Relaxed crystal structures

NaSn2I5 (Cmcm), relaxed in r2SCAN:
{"group": "Cmcm", "cell": {"a": 6.351, "b": 14.244, "c": 15.786}, "sites": [["Sn", "8f", 0, 0.1453, 0.0557], ["Na", "4c", 0, 0.7585, 0.25], ["I", "4c", 0, 0.2289, 0.25], ["I", "8f", 0, 0.0554, 0.6215], ["I", "8f", 0, 0.3448, 0.5622]]}

GaSn2Br5 (Cmcm), relaxed in r2SCAN:
{"group": "Cmcm", "cell": {"a": 5.949, "b": 13.412, "c": 15.26}, "sites": [["Sn", "8f", 0, 0.1419, 0.0604], ["Ga", "4c", 0, 0.7623, 0.25], ["Br", "4c", 0, 0.2064, 0.25], ["Br", "8f", 0, 0.0537, 0.6157], ["Br", "8f", 0, 0.349, 0.5672]]}

LaSn2Se2I3 (Cmcm), relaxed in r2SCAN:
{"group": "Cmcm", "cell": {"a": 4.396, "b": 14.697, "c": 17.423}, "sites": [["Sn", "8f", 0, 0.3632, 0.9721], ["La", "4c", 0, 0.3238, 0.25], ["Se", "8f", 0, 0.2342, 0.0848], ["I", "4c", 0, 0.6617, 0.25], ["I", "8f", 0, 0.9343, 0.1393]]}

InSn2I5 (Cmcm), relaxed in r2SCAN:
{"group": "Cmcm", "cell": {"a": 6.407, "b": 14.701, "c": 16.132}, "sites": [["Sn", "8f", 0, 0.1418, 0.0529], ["In", "4c", 0, 0.7619, 0.25], ["I", "4c", 0, 0.2032, 0.25], ["I", "8f", 0, 0.052, 0.619], ["I", "8f", 0, 0.3435, 0.5509]]}

Mg2SnSeI4 (Cmcm), relaxed in r2SCAN:
{"group": "Cmcm", "cell": {"a": 4.313, "b": 20.926, "c": 15.185}, "sites": [["Mg", "8f", 0, 0.0785, 0.0723], ["Sn", "4c", 0, 0.6985, 0.25], ["Se", "4c", 0, 0.1151, 0.25], ["I", "8f", 0, 0.0485, 0.6128], ["I", "8f", 0, 0.3333, 0.5451]]}

Ca2SnSeI4 (Cmcm), relaxed in r2SCAN:
{"group": "Cmcm", "cell": {"a": 6.128, "b": 14.444, "c": 14.953}, "sites": [["Ca", "8f", 0, 0.1546, 0.0808], ["Sn", "4c", 0, 0.7795, 0.25], ["Se", "4c", 0, 0.2421, 0.25], ["I", "8f", 0, 0.0603, 0.6162], ["I", "8f", 0, 0.3377, 0.5489]]}

NaSn2I4Br (Cmcm), relaxed in r2SCAN:
{"group": "Cmcm", "cell": {"a": 6.302, "b": 14.081, "c": 15.564}, "sites": [["Sn", "8f", 0, 0.1447, 0.0635], ["Na", "4c", 0, 0.7517, 0.25], ["Br", "4c", 0, 0.2141, 0.25], ["I", "8f", 0, 0.0592, 0.6207], ["I", "8f", 0, 0.3488, 0.5651]]}

NaSn2I3Br2 (Cmcm), relaxed in r2SCAN:
{"group": "Cmcm", "cell": {"a": 6.366, "b": 13.703, "c": 15.034}, "sites": [["Sn", "8f", 0, 0.144, 0.0555], ["Na", "4c", 0, 0.7842, 0.25], ["I", "4c", 0, 0.2478, 0.25], ["Br", "8f", 0, 0.053, 0.6185], ["I", "8f", 0, 0.349, 0.5638]]}

KSn2I4Br (Cmcm), relaxed in r2SCAN:
{"group": "Cmcm", "cell": {"a": 6.342, "b": 14.601, "c": 15.997}, "sites": [["Sn", "8f", 0, 0.1404, 0.0607], ["K", "4c", 0, 0.7483, 0.25], ["Br", "4c", 0, 0.1911, 0.25], ["I", "8f", 0, 0.0567, 0.6171], ["I", "8f", 0, 0.3462, 0.5491]]}

KSn2I4Br (Cmcm), relaxed in r2SCANh:
{"group": "Cmcm", "cell": {"a": 6.333, "b": 14.6, "c": 16.018}, "sites": [["Sn", "8f", 0, 0.14, 0.0614], ["K", "4c", 0, 0.7492, 0.25], ["Br", "4c", 0, 0.1896, 0.25], ["I", "8f", 0, 0.0568, 0.6162], ["I", "8f", 0, 0.3457, 0.5496]]}

KSn2I4Cl (Cmcm), relaxed in r2SCAN:
{"group": "Cmcm", "cell": {"a": 6.304, "b": 14.523, "c": 15.759}, "sites": [["Sn", "8f", 0, 0.1392, 0.0662], ["K", "4c", 0, 0.7416, 0.25], ["Cl", "4c", 0, 0.1857, 0.25], ["I", "8f", 0, 0.0595, 0.6176], ["I", "8f", 0, 0.3489, 0.5479]]}

KSn2I4Br (I4/mcm), relaxed in r2SCAN:
{"group": "I4/mcm", "cell": {"a": 8.693, "c": 16.001}, "sites": [["K", "4a", 0, 0, 0.25], ["Sn", "8h", 0.1759, 0.6759, 0], ["Br", "4c", 0, 0, 0], ["I", "16l", 0.1617, 0.6617, 0.3632]]}

KSn2I4Br (P21/c), relaxed in r2SCAN:
{"group": "P2_1/c", "cell": {"a": 9.525, "b": 9.635, "c": 13.993, "beta": 88.68}, "sites": [["K", "4e", 0.504, 0.0639, 0.1765], ["Sn", "4e", 0.0007, -0.0622, 0.1599], ["Sn", "4e", 0.2559, 0.4849, 1.001], ["Br", "4e", 0.9688, 0.1681, 0.4002], ["I", "4e", 0.2229, 0.0247, 0.9966], ["I", "4e", 0.5259, 0.1835, 0.4307], ["I", "4e", 0.2544, 0.3343, 0.2106], ["I", "4e", 0.7512, 0.3516, 0.1909]]}
